Relaxed crystal structures

SmCo9Si4 (I4/mcm), relaxed in r2SCAN:
{"group": "I4/mcm", "cell": {"a": 7.672, "c": 11.557}, "sites": [["Sm", "4a", 0, 0, 0.25], ["Co", "4d", 0, 0.5, 0], ["Co", "16k", 0.0682, 0.1964, 0], ["Co", "16l", 0.1288, 0.6288, 0.3197], ["Si", "16l", 0.1674, 0.6674, 0.1244]]}

PrCo12B6 (R-3m), relaxed in r2SCAN:
{"group": "R-3m", "cell": {"a": 9.399, "c": 7.4}, "sites": [["Pr", "3a", 0, 0, 0], ["Co", "18g", 0.3663, 0, 0.5], ["Co", "18h", 0.0916, 0.9084, 0.37], ["B", "18h", 0.1475, 0.8525, 0.6233]]}

Co9Si4 (I4/mcm), relaxed in r2SCAN:
{"group": "I4/mcm", "cell": {"a": 7.549, "c": 11.611}, "sites": [["Co", "4d", 0, 0.5, 0], ["Co", "16k", 0.0706, 0.1964, 0], ["Co", "16l", 0.129, 0.629, 0.3207], ["Si", "16l", 0.1673, 0.6673, 0.1279]]}
